Relaxed point defects in Ga3NaMg3Te8 (P-4)

Each is one defect in a periodic cell, named by the atoms that it adds and removes. Nearby atoms may have rearranged, and its site needn't be the most stable one. Unless it was free, the lattice is the bulk crystal's, which may come from another functional.

Mg in place of one Na atom (Ga24Mg25Na7Te64, charge +1), relaxed in r2SCAN:
120
Lattice="0 12.7147 -12.4281 12.7147 0 -12.4281 -12.7147 0 -12.4281" pbc="T T T"
Te 1.528 11.049 -32.752
Mg 0 12.713 -31.073
Mg 3.182 9.527 -31.022
Te -1.663 11.191 -29.384
Te 1.719 7.928 -29.28
Te 4.657 11.116 -29.278
Ga -3.175 6.351 -27.761
Ga 3.177 12.665 -27.765
Mg -0.001 3.177 -27.72
Ga 3.186 6.345 -27.747
Mg -6.36 9.543 -27.72
Mg 0.01 9.516 -27.735
Mg 6.374 9.52 -27.7
Te 1.708 4.818 -26.167
Te -1.709 7.886 -26.178
Te 4.648 7.884 -26.169
Te -4.618 11.188 -26.197
Te 1.691 11.172 -26.185
Te 8.067 11.193 -26.168
Ga 0.003 6.346 -24.856
Ga 6.348 12.71 -24.864
Te 1.535 1.682 -23.523
Te -1.523 4.625 -23.515
Te 4.835 4.651 -23.54
Te -4.836 8.057 -23.535
Te 1.515 8.057 -23.54
Te 7.879 8.062 -23.541
Te -7.878 11.011 -23.533
Te -1.522 11.015 -23.54
Te 4.824 11.014 -23.543
Te 11.178 11.031 -23.523
Mg -3.173 6.361 -21.99
Mg 3.194 6.372 -22.006
Ga -6.348 9.542 -21.951
Ga 0 9.54 -21.952
Ga 6.344 9.528 -21.963
Mg 9.515 12.706 -21.975
Ga 0.046 3.175 -21.946
Te 4.782 1.722 -20.433
Te -4.725 4.595 -20.439
Te 1.6 4.649 -20.435
Te 7.948 4.635 -20.427
Te -7.988 8.12 -20.439
Te -1.597 8.088 -20.436
Te 4.767 8.08 -20.426
Te 11.114 8.065 -20.432
Te -4.755 10.985 -20.431
Te 1.595 10.991 -20.437
Te 7.933 10.992 -20.435
Te -1.527 1.664 -20.324
Mg 3.184 3.178 -18.684
Na -6.358 6.357 -18.675
Mg 9.528 9.535 -18.684
Mg -3.182 3.186 -18.595
Na -0.001 6.376 -18.648
Na 6.357 6.356 -18.614
Mg -3.173 9.536 -18.635
Mg 3.177 9.54 -18.644
Na -0.002 12.711 -18.648
Na 6.333 12.71 -18.646
Te 1.661 1.521 -16.955
Te -4.658 1.598 -16.853
Te -8.078 4.77 -16.857
Te 10.988 4.76 -16.853
Te -4.639 7.943 -16.856
Te 1.723 7.954 -16.854
Te 8.082 1.593 -16.847
Te 4.596 4.728 -16.845
Te -1.72 4.784 -16.85
Te 8.115 7.986 -16.846
Te -1.72 11.124 -16.847
Te 4.629 11.121 -16.847
Ga -9.54 0.002 -15.331
Ga 9.539 0.001 -15.332
Ga -3.178 0.051 -15.338
Mg -6.373 3.196 -15.273
Mg -0.009 3.199 -15.306
Mg 6.358 3.173 -15.292
Ga -3.187 6.371 -15.318
Ga 3.172 6.366 -15.333
Mg 0.002 9.539 -15.291
Te -1.69 1.542 -13.757
Te 4.618 1.526 -13.768
Te 8.062 4.83 -13.75
Te 4.652 7.885 -13.75
Te -8.065 1.523 -13.741
Te 11.01 1.528 -13.742
Te -4.646 4.83 -13.74
Te 1.71 4.829 -13.748
Te -1.707 7.897 -13.739
Te 1.708 11.186 -13.741
Ga -6.348 0.004 -12.437
Ga 0 -0.001 -12.422
Ga -6.358 6.356 -12.43
Ga -0.003 6.368 -12.427
Ga 6.356 6.357 -12.433
Ga 0 12.713 -12.442
Te -4.825 1.7 -11.115
Te 1.522 1.699 -11.113
Te 7.878 1.705 -11.105
Te -1.515 4.657 -11.111
Te 4.836 4.657 -11.105
Te 1.521 8.089 -11.084
Mg -3.175 0 -9.561
Mg 3.177 0.002 -9.561
Mg -3.194 6.343 -9.578
Mg 3.174 6.355 -9.561
Mg -9.515 0.01 -9.546
Ga -6.344 3.187 -9.535
Ga 0.001 3.175 -9.523
Ga 6.349 3.174 -9.522
Ga -0.048 9.539 -9.517
Te -1.594 1.725 -8.007
Te 4.755 1.731 -8.002
Te 1.6 4.626 -8.009
Na -6.336 0.001 -6.216
Mg -3.178 3.173 -6.216
Mg 3.172 3.176 -6.206
Na 0 6.333 -6.221
Te 1.716 1.588 -4.421

Mg in place of one Ga atom (Ga23Mg25Na8Te64, charge -1), relaxed in r2SCAN:
120
Lattice="0 12.7147 -12.4281 12.7147 0 -12.4281 -12.7147 0 -12.4281" pbc="T T T"
Te 1.599 10.981 -32.86
Na -0.003 6.352 -31.055
Mg -3.181 9.538 -31.063
Mg 3.175 9.538 -31.07
Te 1.725 7.957 -29.279
Te -1.727 11.129 -29.277
Te 4.633 11.123 -29.277
Ga -3.19 12.711 -27.753
Mg 0 3.18 -27.672
Ga -3.181 6.373 -27.75
Ga 3.155 6.358 -27.735
Mg -6.358 9.536 -27.712
Mg -0.002 9.549 -27.727
Mg 6.357 9.537 -27.715
Ga -9.537 12.7 -27.749
Te -1.717 7.934 -26.203
Te 4.652 7.888 -26.171
Te -4.646 11.177 -26.161
Te 1.708 11.194 -26.177
Te 8.061 11.186 -26.171
Te 1.684 4.857 -26.144
Ga -0.063 6.384 -24.839
Ga 6.354 6.357 -24.849
Ga -12.654 12.687 -24.84
Te 1.58 1.633 -23.577
Te -1.583 4.724 -23.576
Te 4.828 4.666 -23.53
Te -4.841 8.059 -23.534
Te 1.514 8.075 -23.539
Te 7.881 8.06 -23.534
Te -7.875 11.012 -23.535
Te -1.522 11.023 -23.526
Te 4.832 11.012 -23.534
Te 11.199 10.998 -23.539
Mg -3.171 6.353 -22.014
Mg 3.171 6.375 -21.959
Ga -6.358 9.536 -21.96
Mg 3.18 12.711 -21.985
Mg 9.544 12.702 -21.961
Mg -0.001 3.178 -21.894
Ga 0.006 9.533 -21.947
Ga 6.358 9.537 -21.948
Te -1.701 1.644 -20.352
Te 4.768 1.721 -20.428
Te -4.772 4.638 -20.429
Te 7.958 4.625 -20.432
Te 1.697 4.717 -20.355
Te -7.953 8.086 -20.431
Te -1.601 8.092 -20.43
Te 4.771 8.104 -20.432
Te 11.119 8.078 -20.418
Te -4.764 10.988 -20.431
Te 1.595 10.995 -20.419
Te 7.947 10.969 -20.434
Na 6.35 6.355 -18.656
Na 6.359 12.71 -18.661
Na -0.009 0.001 -18.65
Mg -3.224 3.118 -18.639
Mg -9.539 3.175 -18.626
Mg 3.214 3.238 -18.641
Mg 9.536 3.182 -18.626
Na -0.002 6.349 -18.646
Na -6.365 6.352 -18.644
Mg -3.18 9.533 -18.642
Mg 3.179 9.532 -18.635
Te 1.743 1.605 -16.87
Te -1.754 4.748 -16.867
Te -4.638 7.948 -16.851
Te 1.723 7.94 -16.852
Te 8.068 7.948 -16.857
Te -1.729 11.114 -16.851
Te 4.643 11.121 -16.856
Te -4.679 1.581 -16.814
Te 8.089 1.583 -16.841
Te -8.094 4.775 -16.84
Te 4.669 4.772 -16.815
Te 10.992 4.757 -16.83
Ga 3.173 0.014 -15.335
Ga 9.557 0.003 -15.308
Mg -6.374 3.181 -15.274
Mg -0.002 3.179 -15.319
Mg 6.37 3.178 -15.276
Ga -3.179 6.345 -15.334
Ga 3.186 6.362 -15.325
Mg 0.001 9.523 -15.301
Te -1.702 1.531 -13.755
Te 1.699 4.826 -13.755
Te 8.06 4.837 -13.75
Te -1.711 7.879 -13.75
Te 1.715 11.137 -13.775
Te -8.062 1.52 -13.748
Te 4.654 1.527 -13.744
Te 11.031 1.501 -13.717
Te -4.657 4.83 -13.742
Te 4.646 7.894 -13.733
Ga -6.357 0 -12.432
Ga -0.003 0.003 -12.432
Ga 6.358 0.002 -12.422
Ga -0.001 6.355 -12.433
Ga 6.356 6.356 -12.432
Te -4.835 1.705 -11.106
Te 1.523 1.702 -11.103
Te 7.884 1.694 -11.104
Te -1.526 4.656 -11.103
Te 4.833 4.653 -11.107
Te 1.52 8.049 -11.099
Mg -9.544 0.005 -9.587
Mg -3.185 0.005 -9.56
Mg -3.181 6.363 -9.556
Mg 3.184 6.355 -9.561
Ga -6.371 3.176 -9.522
Ga -0.001 3.18 -9.52
Ga 6.368 3.182 -9.523
Ga -0.007 9.54 -9.519
Te -1.596 1.728 -7.996
Te 4.755 1.734 -8.004
Te 1.595 4.631 -7.997
Na -6.356 0.004 -6.214
Na 0.001 0.004 -6.198
Te 1.72 1.599 -4.403

Na in place of one Mg atom (Ga24Mg23Na9Te64, charge -1), relaxed in r2SCAN:
120
Lattice="0 12.7147 -12.4281 12.7147 0 -12.4281 -12.7147 0 -12.4281" pbc="T T T"
Te 1.583 11 -32.849
Mg -3.181 9.538 -31.064
Na -0.044 12.705 -31.077
Te 1.717 7.942 -29.294
Te -1.748 11.113 -29.261
Te 4.683 11.059 -29.3
Ga -3.18 6.356 -27.758
Ga 3.179 6.361 -27.767
Ga 3.201 12.685 -27.84
Ga 9.533 12.712 -27.768
Mg -0.001 3.178 -27.726
Mg -6.357 9.537 -27.741
Mg 0.005 9.545 -27.727
Mg 6.358 9.535 -27.707
Ga -3.202 12.687 -27.702
Te 1.708 4.825 -26.183
Te -1.702 7.885 -26.179
Te 4.64 7.886 -26.172
Te -4.699 11.141 -26.166
Te 1.707 11.196 -26.205
Te 8.075 11.185 -26.172
Ga -6.352 6.362 -24.858
Ga 0.004 6.356 -24.862
Ga -6.364 12.71 -24.858
Ga -0.04 12.701 -24.896
Te 1.516 1.697 -23.531
Te -1.517 4.66 -23.53
Te 4.842 4.663 -23.544
Te -4.827 8.046 -23.516
Te 1.527 8.048 -23.532
Te 7.88 8.059 -23.545
Te -7.887 11.026 -23.516
Te -1.513 10.978 -23.534
Te 4.832 11.012 -23.546
Te 11.187 11.022 -23.532
Mg -3.175 6.348 -21.967
Mg 3.182 6.347 -21.993
Ga -6.356 9.536 -21.951
Ga -0.003 9.525 -21.951
Ga 6.356 9.536 -21.964
Ga -0.001 3.178 -21.939
Te 7.962 4.638 -20.451
Te -7.963 8.07 -20.453
Te -4.748 11.002 -20.454
Te -1.622 1.743 -20.433
Te 4.788 1.74 -20.445
Te -4.786 4.617 -20.447
Te 1.621 4.611 -20.433
Te -1.579 8.073 -20.419
Te 4.762 8.086 -20.437
Te 11.109 8.094 -20.436
Te 1.606 10.979 -20.439
Te 7.952 10.986 -20.438
Na 6.35 6.344 -18.654
Na -6.362 6.352 -18.652
Mg -9.533 9.531 -18.653
Mg -3.182 9.538 -18.654
Na -6.355 12.712 -18.653
Mg -3.221 3.197 -18.624
Mg 3.216 3.156 -18.623
Na 0.043 6.359 -18.646
Mg 3.176 9.532 -18.637
Te 1.817 1.48 -16.973
Te -1.822 4.869 -16.969
Te 8.079 1.6 -16.855
Te -8.084 4.755 -16.855
Te 10.99 4.764 -16.861
Te 8.079 7.936 -16.864
Te -4.685 8.01 -16.873
Te -1.72 11.13 -16.867
Te 4.629 11.132 -16.863
Te -4.642 1.563 -16.838
Te 4.634 4.791 -16.834
Te 1.742 7.957 -16.835
Ga -3.203 6.385 -15.413
Ga -9.538 0.003 -15.33
Mg -6.344 3.172 -15.294
Na 0.003 3.178 -15.307
Mg 6.342 3.186 -15.294
Ga 3.199 6.39 -15.272
Mg -0.007 9.528 -15.3
Te 4.649 1.502 -13.781
Te 11.005 1.532 -13.754
Te -4.651 4.855 -13.781
Te -1.71 7.876 -13.78
Te 1.701 11.187 -13.752
Te -8.07 1.532 -13.746
Te -1.818 1.459 -13.663
Te 8.068 4.825 -13.747
Te 1.817 4.902 -13.659
Te 4.699 7.933 -13.737
Ga 6.351 0 -12.453
Ga -6.353 6.356 -12.452
Ga 0.036 6.373 -12.467
Te -4.83 1.713 -11.135
Te 1.506 1.69 -11.139
Te 7.871 1.693 -11.118
Te 4.829 4.644 -11.135
Te -1.508 4.67 -11.138
Te 1.512 8.094 -11.104
Mg -3.165 0.002 -9.606
Mg 3.16 0.004 -9.589
Mg 9.531 0.009 -9.567
Ga 0 3.18 -9.561
Mg -3.161 6.357 -9.586
Mg 3.166 6.357 -9.606
Mg -9.537 0.012 -9.54
Ga -6.347 3.173 -9.545
Ga 6.347 3.185 -9.545
Ga 0.004 9.549 -9.522
Te -1.601 1.734 -8.025
Te 4.752 1.72 -8.023
Te 1.601 4.626 -8.026
Na 0 0.003 -6.244
Na 6.356 0.006 -6.226
Mg -3.181 3.179 -6.227
Mg 3.178 3.176 -6.228
Na -0.002 6.352 -6.241
Te 1.721 1.59 -4.434
Ga -0.006 0.001 -0.006
